Relaxed structures: I4/mcm Hf2Ge(101) on Cmc21 MoP2(010)

4 cells of Hf2Ge(101) on 7 of MoP2(010), with [11-1] along [10-2]; the film is strained by +3.4% and −3.7% in the plane and +0.1% along its normal. The learned potential PET-MAD placed the film on the substrate, for up to three pairs of terminations. DFT then relaxed up to 6 Å on each side of the interface, with the rest of the substrate held and the rest of the film rigid, and the same atoms of each slab alone.

The interface (24 Ge, 48 Hf, 42 Mo and 84 P atoms), relaxed in r2SCAN+rVV10:
198
Lattice="3.1557 9.9801 0 -9.467 4.9901 0 0 0 40.96" pbc="T T F"
P -4.74 3.589 6.52
P -1.584 3.589 6.52
P -7.896 8.579 6.52
P -4.74 8.579 6.52
P -1.584 8.579 6.52
P 1.571 8.579 6.52
P -4.74 13.569 6.52
P -1.581 1.905 7.922
Mo -6.314 4.972 7.872
Mo -3.158 4.972 7.872
Mo -0.003 4.972 7.872
P -7.892 6.895 7.922
P -4.737 6.895 7.922
P -1.581 6.895 7.922
P 1.575 6.895 7.922
Mo -6.314 9.962 7.872
Mo -3.158 9.962 7.872
Mo -0.003 9.962 7.872
P -4.737 11.885 7.922
P -1.581 11.885 7.922
Mo -6.314 14.952 7.872
P -7.893 4.399 9.605
P -4.737 4.399 9.605
P -1.581 4.399 9.605
P -7.893 9.389 9.605
P -4.737 9.389 9.605
P -1.581 9.389 9.605
P 1.574 9.389 9.605
Mo -3.16 2.489 9.836
Mo -0.005 2.489 9.836
Mo -6.316 7.479 9.836
Mo -3.16 7.479 9.836
Mo -0.005 7.479 9.836
Mo -6.316 12.469 9.836
Mo -3.16 12.469 9.836
P -1.584 1.008 11.041
P -7.896 5.998 11.041
P -4.74 5.998 11.041
P -1.584 5.998 11.041
P 1.571 5.998 11.041
P -4.74 10.988 11.041
P -1.584 10.988 11.041
P -6.311 3.476 12.133
P -3.156 3.476 12.133
P 0 3.476 12.133
P -6.311 8.466 12.133
P -3.156 8.466 12.133
P 0 8.466 12.133
P -6.311 13.456 12.133
Mo -7.889 4.99 13.332
Mo -4.733 4.99 13.332
Mo -1.578 4.99 13.332
Mo 1.578 4.99 13.332
Mo -4.734 9.98 13.332
Mo -1.578 9.98 13.332
Mo 1.578 9.98 13.332
P -3.156 1.903 13.602
P 0 1.903 13.602
P -6.311 6.893 13.602
P -3.156 6.893 13.602
P 0 6.893 13.602
P -6.311 11.883 13.602
P -3.156 11.883 13.602
P -6.311 4.398 15.151
P -3.156 4.398 15.151
P 0 4.398 15.151
P -6.311 9.388 15.151
P -3.156 9.388 15.151
P 0 9.388 15.151
P -6.311 14.378 15.151
Mo -4.733 2.495 15.421
Mo -1.578 2.495 15.421
Mo -7.889 7.485 15.421
Mo -4.733 7.485 15.421
Mo -1.578 7.485 15.421
Mo 1.578 7.485 15.421
Mo -4.733 12.475 15.421
P 0 0.981 16.62
P -6.311 5.971 16.62
P -3.156 5.971 16.62
P 0 5.971 16.62
P -6.311 10.961 16.62
P -3.156 10.961 16.62
P 0 10.961 16.62
P -4.754 3.523 17.728
P -1.601 3.515 17.708
P -7.872 8.457 17.723
P -4.726 8.492 17.709
P -1.583 8.505 17.688
P 1.587 8.505 17.683
P -4.724 13.475 17.748
Mo -9.46 5.002 18.93
Mo -0.001 4.965 18.914
Mo -6.285 9.964 18.945
Mo -3.149 9.993 18.939
Mo 0 9.997 18.898
Mo -6.328 5.004 18.985
Mo -3.175 4.993 18.983
P 1.619 6.842 19.047
P -1.608 1.919 19.144
P -1.579 6.85 19.056
P -7.86 6.865 19.192
P -4.77 6.917 19.169
P -4.705 11.922 19.247
P -1.625 11.922 19.183
P -7.862 9.2 20.674
P 1.61 9.284 20.684
P -1.516 9.395 20.739
P -1.585 4.38 20.847
Mo 0.035 7.472 20.759
Mo -3.11 7.596 20.823
P -4.689 9.496 20.848
Mo -3.215 2.52 20.935
Mo -0.056 2.484 20.915
P -7.988 4.438 20.918
P -4.836 4.386 20.887
Mo -6.365 12.486 20.934
Mo -6.246 7.465 21.04
Mo -3.174 12.537 21.044
P -1.784 0.977 21.93
P 1.566 5.907 21.883
P -1.494 6.246 22.088
P -4.377 6.331 22.205
P -1.731 10.957 22.166
P -7.928 6.021 22.549
P -6.065 11.64 23.211
Hf -3.997 9.807 23.32
Hf -5.657 4.795 23.518
Hf 0.541 7.33 23.647
Hf -0.652 2.256 23.708
Ge -3.769 12.515 23.802
Ge -5.68 7.683 23.948
Ge 0.898 9.954 24.047
Ge -0.88 4.926 24.096
Hf -7.646 9.441 24.202
Hf -2.839 6.873 24.274
Hf -5.904 14.183 24.279
Hf -1.092 11.816 24.477
Hf -7.625 6.532 25.617
Hf -2.892 4.049 25.703
Hf -1.323 8.996 25.667
Hf -6.029 11.502 25.73
Ge -3.283 10.947 25.937
Ge -4.874 5.976 25.976
Ge -0.082 3.504 26.096
Ge 1.488 8.471 26.085
Hf -1.652 1.226 26.432
Hf -6.405 3.678 26.384
Hf -4.787 8.692 26.41
Hf -0.098 6.21 26.463
Hf -2.689 6.781 27.687
Hf -7.372 9.272 27.68
Hf -1.089 11.767 27.673
Hf -5.798 14.259 27.669
Ge 0.517 2.007 28.094
Ge -4.261 4.504 28.076
Ge 2.073 7.001 28.11
Ge -2.664 9.494 28.075
Hf -6.217 6.41 28.427
Hf -1.49 3.918 28.477
Hf 0.09 8.894 28.485
Hf -4.628 11.387 28.471
Hf -1.64 1.091 29.751
Hf -6.373 3.586 29.751
Hf -0.062 6.081 29.751
Hf -4.795 8.576 29.751
Ge -3.615 3.007 30.14
Ge -8.348 5.502 30.14
Ge -2.037 7.997 30.14
Ge -6.77 10.492 30.14
Hf -3.609 5.728 30.534
Hf -8.343 8.223 30.534
Hf -2.031 10.719 30.534
Hf -6.765 13.213 30.534
Hf -1.44 3.788 31.81
Hf -6.174 6.284 31.81
Hf 0.138 8.779 31.81
Hf -4.596 11.274 31.81
Ge -1.432 6.492 32.174
Ge -6.166 8.987 32.174
Ge 0.146 11.482 32.174
Ge -4.588 13.977 32.174
Hf -0.244 0.963 32.617
Hf -4.978 3.458 32.617
Hf 1.334 5.953 32.617
Hf -3.4 8.448 32.617
Hf -3.606 5.707 33.761
Hf -8.34 8.202 33.761
Hf -2.028 10.697 33.761
Hf -6.762 13.192 33.761
Ge -0.885 5.021 34.423
Ge -5.618 7.516 34.423
Ge 0.693 10.011 34.423
Ge -4.04 12.506 34.423
Hf -2.326 2.759 34.484
Hf -7.06 5.254 34.484
Hf -0.748 7.749 34.484
Hf -5.482 10.244 34.484

The strained slab of I4/mcm Hf2Ge(101) alone (24 Ge and 48 Hf atoms), relaxed in r2SCAN+rVV10:
72
Lattice="3.1557 9.9801 0 -9.467 4.9901 0 0 0 24" pbc="T T F"
Hf -0.646 2.198 6.631
Hf -5.38 4.693 6.631
Ge -0.685 4.985 6.644
Hf 0.932 7.188 6.631
Ge -5.418 7.48 6.644
Hf -3.802 9.683 6.631
Ge 0.893 9.976 6.644
Ge -3.84 12.47 6.644
Hf -2.677 6.79 7.354
Hf -7.41 9.285 7.354
Hf -1.099 11.78 7.354
Hf -5.833 14.275 7.354
Hf -2.856 4.053 8.481
Hf -7.589 6.548 8.481
Hf -1.278 9.043 8.481
Hf -6.011 11.538 8.481
Ge -0.097 3.516 8.932
Ge -4.831 6.011 8.932
Ge 1.48 8.506 8.932
Ge -3.253 11.001 8.932
Hf -1.658 1.223 9.281
Hf -6.392 3.718 9.281
Hf -0.08 6.213 9.281
Hf -4.814 8.708 9.281
Hf -2.638 6.756 10.579
Hf -7.371 9.251 10.579
Hf -1.06 11.746 10.579
Hf -5.793 14.241 10.579
Ge 0.515 2 10.95
Ge -4.219 4.495 10.95
Ge 2.093 6.99 10.95
Ge -2.641 9.485 10.95
Hf -1.461 3.89 11.369
Hf -6.195 6.385 11.369
Hf 0.116 8.88 11.369
Hf -4.617 11.375 11.369
Hf -1.63 1.085 12.633
Hf -6.363 3.58 12.633
Hf -0.052 6.075 12.633
Hf -4.786 8.57 12.633
Ge -3.605 3.001 13.022
Ge -8.338 5.496 13.022
Ge -2.027 7.991 13.022
Ge -6.76 10.486 13.022
Hf -3.6 5.722 13.416
Hf -8.333 8.217 13.416
Hf -2.022 10.713 13.416
Hf -6.755 13.207 13.416
Hf -1.431 3.783 14.692
Hf -6.164 6.277 14.692
Hf 0.147 8.773 14.692
Hf -4.586 11.268 14.692
Ge -1.422 6.486 15.056
Ge -6.156 8.981 15.056
Ge 0.155 11.476 15.056
Ge -4.578 13.971 15.056
Hf -0.234 0.957 15.5
Hf -4.968 3.452 15.5
Hf 1.344 5.947 15.5
Hf -3.39 8.442 15.5
Hf -3.596 5.701 16.644
Hf -8.33 8.196 16.644
Hf -2.019 10.691 16.644
Hf -6.752 13.186 16.644
Ge -0.875 5.015 17.306
Ge -5.609 7.51 17.306
Ge 0.703 10.005 17.306
Ge -4.031 12.5 17.306
Hf -2.316 2.753 17.367
Hf -7.05 5.248 17.367
Hf -0.739 7.743 17.367
Hf -5.472 10.238 17.367
